Relaxed structures from a DFT study of Mn on Ga's site at the As core of the 90° Shockley partial in GaAs (F-43m)

They can include metastable forms and reference structures, such as a clean host or a free molecule. Learned potentials proposed many of the starting structures, and made any amorphous part.

The defect in the dipole's cell (As288Ga287Mn, charge -3, net moment 5 μB), relaxed in r2SCAN:
576
Lattice="19.6274 -19.6999 0.0151 21.968 19.6999 -0.0305 0 0 16.0337" pbc="T T T"
As 20.427 -16.829 0.022
Ga 22.715 -16.003 0.019
As 15.679 -13.529 0.019
As 22.616 -13.547 0.014
Ga 17.994 -12.711 0.019
Ga 24.896 -12.691 0.004
As 24.86 -10.255 0.003
As 10.981 -10.248 0.02
As 17.966 -10.248 0.014
Ga 20.284 -9.434 0.01
As 20.317 -6.977 0.011
As 27.159 -7.033 -0.002
Ga 29.459 -6.27 0.014
Ga 22.634 -6.153 0.007
Ga 8.593 -6.116 0.02
Ga 15.7 -6.135 0.004
As 29.481 -3.868 0.016
As 8.5 -3.658 0.022
As 15.828 -3.679 -0.001
As 22.752 -3.699 0.007
As 36.167 -3.727 0.04
Ga 3.804 -2.868 0.021
Ga 18.189 -2.865 0.005
Ga 25.071 -2.862 0.004
Ga 31.717 -2.944 0.034
As 18.532 -0.422 0.004
As 38.11 -0.417 0.023
Ga 27.872 0.302 -0.004
Ga 1.105 0.412 0.035
Ga 20.859 0.419 -0.009
As 28.218 2.784 -0.003
As 21.156 2.869 0
As 35.426 2.855 0.024
As 14.365 3.003 -0.006
Ga 23.5 3.692 0.002
Ga 37.733 3.704 0.001
Ga 16.649 3.755 0.002
As 30.62 6.064 0.007
As 16.716 6.191 0.004
As 23.598 6.153 0
Ga 19.011 6.998 -0.002
Ga 25.936 6.958 0.004
Ga 32.941 6.955 0.002
As 19.023 9.445 0.001
As 25.955 9.426 -0.001
Ga 14.42 10.237 0.02
Ga 28.282 10.25 0.007
Ga 21.322 10.267 -0.005
As 21.275 12.722 -0.006
As 28.247 12.719 -0.005
Ga 16.649 13.527 0.009
Ga 23.579 13.541 -0.009
As 23.469 15.997 -0.013
Ga 18.8 16.827 0.004
As 3.449 -0.416 0.088
Ga 7.909 0.399 0.065
Ga 35.738 0.382 0.102
Ga 30.647 3.546 0.066
As 14.376 12.675 0.053
Ga 13.888 0.622 0.273
Ga 11.645 0.613 1.308
Ga 12.174 -6.047 1.947
As 12.237 -3.564 1.857
As 10.974 2.935 1.9
Ga 8.706 7.015 1.948
As 16.976 -16.815 2.025
Ga 19.273 -15.989 2.026
As 19.167 -13.534 2.02
As 26.047 -13.507 1.993
Ga 14.484 -12.716 2.024
Ga 21.47 -12.718 2.016
As 21.432 -10.264 2.013
As 28.307 -10.257 1.989
As 14.475 -10.238 2.014
Ga 30.62 -9.499 2.003
Ga 9.818 -9.391 2.03
Ga 16.804 -9.42 2.02
Ga 23.733 -9.438 2.012
As 30.598 -7.082 2.006
As 16.839 -6.954 2.024
As 23.755 -6.992 2.01
As 9.826 -6.895 2.019
Ga 26.06 -6.183 2.003
Ga 19.175 -6.147 2.017
As 5.022 -3.671 2.032
As 19.298 -3.689 2.024
As 26.144 -3.741 2.001
Ga 21.637 -2.859 2.01
Ga 28.437 -2.911 1.995
Ga 14.681 -2.806 1.984
Ga 35.017 -2.833 2.034
As 28.965 -0.536 1.999
As 21.938 -0.41 2.011
As 34.447 -0.45 2.02
Ga 17.5 0.413 2.035
Ga 24.29 0.414 1.971
Ga 39.271 0.425 1.991
As 4.238 2.871 2.008
As 17.724 2.87 2.006
As 24.656 2.862 1.998
Ga 27.057 3.64 1.997
Ga 34.155 3.637 2.019
Ga 20.032 3.698 2.006
Ga 6.492 3.753 1.967
Ga 13.218 3.825 1.971
As 27.106 6.121 2.002
As 34.132 6.126 2.002
As 13.274 6.242 2
As 20.136 6.156 2.002
Ga 29.464 6.912 2.021
Ga 15.578 6.997 2.006
Ga 22.45 6.982 2.002
As 15.578 9.432 2.012
As 22.476 9.443 2
As 29.471 9.414 2.007
Ga 17.867 10.259 2.003
Ga 24.794 10.265 2
As 17.819 12.705 2
As 24.76 12.728 1.998
Ga 20.105 13.535 1.996
Ga 27.078 13.566 2.002
As 19.992 15.985 1.988
Ga 22.272 16.817 1.987
As 21.962 19.274 1.995
Ga 32.846 -6.172 2.065
As 32.77 -3.729 2.114
Ga 7.341 -2.791 2.07
As 15.209 -0.396 2.063
Ga 4.648 0.422 2.075
As 31.842 2.717 2.054
As 7.033 -0.337 2.21
Mn 31.662 0.163 2.274
As 11.755 -0.357 3.639
Ga 11.188 -2.746 3.918
Ga 27.697 0.33 3.856
Ga 35.798 0.399 3.856
Ga 9.861 3.805 3.93
As 9.851 6.235 3.944
As 20.437 -16.824 4.029
Ga 22.727 -15.997 4.03
As 15.687 -13.53 4.022
As 22.618 -13.546 4.021
Ga 18.001 -12.712 4.024
Ga 24.909 -12.722 4.012
As 10.981 -10.255 4.031
As 17.972 -10.252 4.02
As 24.864 -10.278 4.012
Ga 27.16 -9.475 3.999
Ga 13.302 -9.383 4.011
Ga 20.288 -9.437 4.018
As 20.323 -6.981 4.017
As 27.155 -7.048 4.006
As 13.319 -6.892 3.989
Ga 29.464 -6.319 4.009
Ga 22.636 -6.152 4.012
Ga 15.676 -6.105 4.027
Ga 8.671 -6 4.03
As 29.441 -3.92 3.986
As 22.752 -3.7 4.012
As 36.206 -3.732 3.993
As 15.771 -3.639 4.037
As 8.697 -3.491 4.037
Ga 3.779 -2.879 4.024
Ga 25.071 -2.877 3.996
Ga 18.154 -2.847 4.025
As 3.444 -0.422 4.027
As 25.356 -0.43 3.985
As 38.159 -0.414 3.979
Ga 1.124 0.418 4.01
Ga 20.85 0.421 4.04
As 28.197 2.778 4.007
As 14.291 2.873 3.959
As 21.163 2.872 4.009
As 35.441 2.862 3.996
As 7.577 2.999 3.996
Ga 30.652 3.524 4.032
Ga 16.588 3.686 4.003
Ga 23.506 3.696 3.996
Ga 37.746 3.707 3.994
As 30.619 6.05 4.044
As 16.687 6.142 4.005
As 23.607 6.162 4.002
Ga 32.943 6.946 4.006
Ga 12.143 7.022 4.004
Ga 18.988 6.967 4.004
Ga 25.946 6.976 3.997
As 12.132 9.445 4.008
As 19.011 9.421 4.001
As 25.976 9.451 4
Ga 14.43 10.238 4.009
Ga 21.311 10.252 4.003
Ga 28.309 10.292 4.001
As 14.397 12.671 4.015
As 21.267 12.708 3.999
As 28.307 12.781 3.998
Ga 16.669 13.524 4.001
Ga 23.569 13.531 3.999
As 23.452 15.986 3.993
Ga 18.834 16.83 3.987
As 18.505 -0.404 4.087
Ga 14.056 0.399 4.052
Ga 31.64 -2.989 4.202
Ga 8.072 0.61 4.297
As 31.143 -0.61 4.744
Ga 10.309 0.602 5.334
As 28.857 -0.629 5.782
As 34.859 -0.453 5.922
As 10.945 2.925 5.911
As 16.968 -16.819 6.033
Ga 19.271 -15.995 6.035
As 19.166 -13.537 6.031
As 26.046 -13.503 6.03
Ga 14.505 -12.703 6.023
Ga 21.47 -12.721 6.028
As 21.432 -10.265 6.024
As 28.311 -10.258 6.003
As 14.483 -10.231 6.012
Ga 30.614 -9.475 6.027
Ga 9.817 -9.391 6.03
Ga 16.812 -9.421 6.021
Ga 23.734 -9.44 6.014
As 30.609 -7.052 6.03
As 16.849 -6.961 6.016
As 23.754 -6.992 6.017
As 9.824 -6.897 6.033
Ga 26.061 -6.196 6.011
Ga 19.183 -6.149 6.019
Ga 12.17 -6.048 6.013
As 26.126 -3.755 6.012
As 4.996 -3.701 6.02
As 19.31 -3.695 6.016
As 12.223 -3.56 6.012
Ga 28.434 -3.027 5.98
Ga 21.648 -2.863 6.016
Ga 35.087 -2.916 6.001
Ga 7.301 -2.811 6.02
As 21.978 -0.417 6.024
Ga 24.306 0.428 5.996
Ga 39.292 0.425 5.974
As 4.234 2.877 6.023
As 17.702 2.868 6.015
As 24.644 2.874 6.005
Ga 13.237 3.717 5.974
Ga 20.025 3.689 6.01
Ga 27.023 3.666 5.973
Ga 34.252 3.673 6.022
Ga 6.498 3.757 6.026
As 27.095 6.14 6.004
As 34.159 6.147 6.01
As 13.262 6.165 5.991
As 20.13 6.15 6.01
Ga 8.712 7.006 5.966
Ga 15.559 6.972 6.005
Ga 22.447 6.972 6.005
Ga 29.443 6.951 6.01
As 15.572 9.414 6.008
As 22.472 9.433 6.007
As 29.462 9.439 6.01
Ga 17.866 10.238 6.003
Ga 24.79 10.25 6.005
As 17.828 12.683 5.993
As 24.75 12.712 6.002
Ga 20.11 13.532 6.002
Ga 27.065 13.543 5.997
As 20.002 15.986 5.991
Ga 22.284 16.823 6
As 22.007 19.286 6.001
Ga 32.908 -6.278 6.058
As 32.878 -3.859 6.095
Ga 14.636 -2.777 6.064
As 6.75 -0.4 6.101
Ga 4.47 0.413 6.066
Ga 17.321 0.423 6.085
As 31.939 2.788 6.103
As 14.927 -0.327 6.206
Ga 32.592 0.38 6.383
As 10.196 -0.384 7.645
Ga 10.808 -2.772 7.92
As 25.485 -0.422 7.947
Ga 27.882 0.389 7.896
Ga 35.929 0.371 7.927
Ga 9.875 3.773 7.931
As 20.436 -16.824 8.042
Ga 22.723 -15.995 8.039
As 15.68 -13.532 8.033
As 22.627 -13.537 8.032
Ga 17.998 -12.711 8.035
Ga 24.908 -12.676 8.022
As 10.98 -10.252 8.038
As 17.968 -10.248 8.031
As 24.881 -10.234 8.02
Ga 13.311 -9.414 8.019
Ga 20.287 -9.432 8.028
Ga 27.186 -9.429 8.006
As 20.322 -6.973 8.028
As 27.205 -6.986 8.016
As 13.351 -6.939 7.996
Ga 29.514 -6.196 8.029
Ga 8.591 -6.114 8.038
Ga 15.699 -6.136 8.023
Ga 22.641 -6.148 8.023
As 36.231 -3.787 7.992
As 8.497 -3.657 8.041
As 15.828 -3.679 8.019
As 22.761 -3.691 8.023
As 29.568 -3.748 8.021
Ga 3.806 -2.87 8.041
Ga 18.189 -2.863 8.025
Ga 25.087 -2.864 8.013
As 18.539 -0.419 8.027
As 38.24 -0.434 7.998
Ga 20.869 0.421 8.017
As 28.201 2.837 7.973
As 35.453 2.82 8.024
As 7.631 2.88 8.007
As 21.158 2.872 8.018
As 14.366 3.001 8.011
Ga 30.614 3.609 8.037
Ga 23.501 3.695 8.012
Ga 37.755 3.705 8.017
Ga 16.648 3.758 8.017
As 30.608 6.102 8.018
As 9.843 6.205 7.965
As 16.714 6.194 8.014
As 23.595 6.155 8.015
Ga 12.142 6.984 7.993
Ga 19.01 6.998 8.014
Ga 25.934 6.956 8.014
Ga 32.944 6.952 8.01
As 12.135 9.411 8.002
As 19.022 9.446 8.014
As 25.953 9.425 8.014
Ga 14.437 10.2 8.023
Ga 21.323 10.264 8.012
Ga 28.278 10.253 8.017
As 14.412 12.627 8.046
As 21.277 12.718 8.009
As 28.244 12.722 8.011
Ga 16.687 13.475 8
Ga 23.581 13.539 8.01
As 23.471 15.994 8.006
Ga 18.85 16.801 8.002
As 3.462 -0.417 8.113
Ga 1.127 0.416 8.065
Ga 7.905 0.398 8.084
Ga 31.89 -3.031 8.153
Ga 13.886 0.621 8.292
As 32.477 -0.65 8.623
Ga 11.644 0.612 9.325
As 34.711 -0.616 9.805
As 12.237 -3.563 9.874
As 10.973 2.933 9.916
As 16.985 -16.817 10.044
Ga 19.284 -15.987 10.046
As 19.171 -13.532 10.037
As 26.047 -13.506 10.011
Ga 14.468 -12.748 10.038
Ga 21.475 -12.713 10.033
As 14.465 -10.26 10.03
As 21.44 -10.257 10.029
As 28.305 -10.257 10.007
Ga 30.615 -9.501 10.017
Ga 9.818 -9.389 10.045
Ga 16.797 -9.432 10.037
Ga 23.742 -9.426 10.027
As 30.602 -7.08 10.024
As 16.837 -6.962 10.041
As 23.771 -6.976 10.025
As 9.825 -6.894 10.036
Ga 26.079 -6.161 10.018
Ga 19.175 -6.148 10.034
Ga 12.174 -6.046 9.964
As 19.305 -3.688 10.04
As 26.177 -3.709 10.017
Ga 35.114 -3.032 10.016
Ga 21.648 -2.855 10.028
Ga 28.492 -2.918 10.028
Ga 14.681 -2.804 10.001
As 28.775 -0.463 9.964
As 21.99 -0.409 10.02
Ga 24.367 0.413 9.989
Ga 39.281 0.427 10.018
As 4.239 2.871 10.028
As 17.726 2.876 10.023
As 24.66 2.865 10.012
Ga 27.048 3.639 10.022
Ga 34.149 3.558 10.014
Ga 20.035 3.702 10.026
Ga 6.492 3.754 9.986
Ga 13.217 3.821 9.988
As 27.104 6.12 10.016
As 34.104 6.07 10.011
As 13.276 6.237 10.017
As 20.134 6.16 10.022
Ga 29.449 6.937 10.037
Ga 8.705 7.014 9.965
Ga 15.582 6.987 10.023
Ga 22.45 6.981 10.022
As 15.585 9.418 10.03
As 22.474 9.442 10.021
As 29.465 9.43 10.021
Ga 17.871 10.249 10.023
Ga 24.793 10.261 10.02
As 17.826 12.695 10.023
As 24.758 12.725 10.019
Ga 20.111 13.526 10.017
Ga 27.076 13.564 10.021
As 20 15.977 10.012
Ga 22.278 16.813 10.01
As 21.968 19.272 10.021
Ga 32.9 -6.328 10.089
As 5.019 -3.673 10.054
Ga 7.338 -2.792 10.089
As 15.211 -0.395 10.081
Ga 4.646 0.422 10.104
Ga 17.502 0.417 10.054
As 31.709 2.777 10.085
As 32.88 -3.918 10.16
As 7.031 -0.338 10.232
Ga 31.069 0.379 10.273
As 11.755 -0.358 11.655
Ga 11.188 -2.746 11.935
Ga 9.861 3.802 11.946
Ga 22.727 -15.997 12.05
As 15.674 -13.545 12.039
As 22.619 -13.545 12.038
Ga 17.993 -12.721 12.039
Ga 24.909 -12.718 12.03
As 10.982 -10.259 12.042
As 17.969 -10.259 12.035
As 24.866 -10.272 12.028
Ga 27.162 -9.465 12.017
Ga 13.302 -9.385 12.026
Ga 20.287 -9.439 12.033
As 20.326 -6.981 12.031
As 27.159 -7.034 12.024
As 13.32 -6.894 12.004
Ga 29.466 -6.294 12.024
Ga 15.677 -6.105 12.042
Ga 22.641 -6.148 12.027
Ga 8.67 -6.001 12.047
As 29.481 -3.884 12.023
As 22.767 -3.695 12.025
Ga 3.774 -2.88 12.048
Ga 25.089 -2.866 12.025
Ga 18.158 -2.845 12.039
As 25.413 -0.423 12.028
As 38.09 -0.429 11.961
Ga 1.103 0.415 12.047
Ga 20.877 0.419 12.048
Ga 35.704 0.399 11.963
As 14.291 2.873 11.977
As 21.171 2.871 12.026
As 35.412 2.851 12.014
As 7.577 2.997 12.013
Ga 16.589 3.689 12.022
Ga 23.516 3.689 12.026
Ga 37.742 3.69 12.006
As 16.686 6.144 12.029
As 9.849 6.231 11.96
As 23.61 6.156 12.021
Ga 32.944 6.942 12.023
Ga 12.141 7.016 12.018
Ga 18.987 6.971 12.027
Ga 25.95 6.965 12.025
As 12.131 9.437 12.02
As 19.007 9.426 12.03
As 25.977 9.443 12.02
Ga 14.441 10.195 12.043
Ga 21.309 10.253 12.026
Ga 28.307 10.292 12.024
As 21.262 12.71 12.028
As 28.306 12.78 12.018
Ga 16.676 13.497 12.036
Ga 23.565 13.53 12.021
As 23.445 15.986 12.021
Ga 18.837 16.817 12.012
As 20.437 -16.826 12.051
As 36.218 -3.758 12.06
As 15.774 -3.639 12.051
As 8.696 -3.492 12.054
Ga 31.729 -3.029 12.128
As 3.43 -0.424 12.054
As 18.522 -0.402 12.097
Ga 27.778 0.342 12.056
Ga 14.055 0.4 12.068
As 28.183 2.805 12.051
Ga 30.594 3.605 12.106
As 30.604 6.097 12.061
As 14.417 12.614 12.07
Ga 8.073 0.608 12.316
As 31.293 -0.65 12.424
Ga 10.311 0.602 13.351
As 10.946 2.925 13.928
As 19.157 -13.543 14.047
As 26.044 -13.507 14.046
Ga 14.504 -12.703 14.044
Ga 21.464 -12.724 14.043
As 21.429 -10.267 14.039
As 28.305 -10.265 14.017
As 14.484 -10.231 14.027
Ga 30.608 -9.481 14.035
Ga 9.818 -9.393 14.047
Ga 16.812 -9.422 14.038
Ga 23.731 -9.438 14.03
As 30.592 -7.064 14.042
As 16.851 -6.961 14.031
As 23.754 -6.989 14.033
As 9.825 -6.899 14.047
Ga 26.06 -6.181 14.03
Ga 19.184 -6.15 14.034
Ga 12.171 -6.048 14.028
As 4.997 -3.703 14.039
As 19.313 -3.695 14.029
As 26.141 -3.737 14.034
As 12.225 -3.56 14.027
Ga 28.455 -2.989 14.034
Ga 21.653 -2.864 14.03
Ga 7.302 -2.812 14.037
As 28.975 -0.601 13.986
As 34.813 -0.466 14.029
As 21.99 -0.419 14.039
Ga 24.324 0.417 14.04
Ga 39.184 0.411 14.02
As 4.234 2.875 14.04
As 17.704 2.868 14.031
As 24.651 2.867 14.036
Ga 13.238 3.718 13.99
Ga 20.027 3.687 14.026
Ga 6.498 3.754 14.042
As 20.131 6.149 14.028
As 27.099 6.132 14.036
As 13.261 6.166 14.009
As 34.157 6.154 14.028
Ga 8.709 7.002 13.98
Ga 15.559 6.971 14.035
Ga 22.449 6.97 14.025
As 22.473 9.431 14.025
As 29.463 9.439 14.034
Ga 17.86 10.248 14.035
Ga 24.791 10.248 14.024
As 17.814 12.697 14.046
As 24.75 12.71 14.02
Ga 20.098 13.542 14.03
Ga 27.066 13.541 14.017
As 19.981 15.998 14.033
Ga 22.266 16.828 14.025
As 21.937 19.286 14.02
As 16.949 -16.824 14.052
Ga 19.259 -16.003 14.05
Ga 32.885 -6.278 14.074
As 32.835 -3.865 14.109
Ga 35.04 -2.927 14.051
Ga 14.637 -2.776 14.078
As 6.75 -0.401 14.119
Ga 4.47 0.411 14.083
Ga 17.325 0.422 14.093
As 31.919 2.803 14.075
Ga 27.034 3.654 14.054
Ga 34.222 3.683 14.05
Ga 29.443 6.952 14.058
As 15.57 9.412 14.054
As 14.929 -0.327 14.219
Ga 32.543 0.387 14.159
As 10.199 -0.385 15.661
Ga 10.811 -2.772 15.935
Ga 9.876 3.775 15.947
Ga 27.162 -9.462 16.021
Ga 13.312 -9.411 16.035
As 13.351 -6.936 16.01
As 31.357 -0.572 15.961
As 25.446 -0.428 16.021
As 7.633 2.88 16.022
As 9.844 6.208 15.98
Ga 12.142 6.989 16.009
As 12.131 9.417 16.016
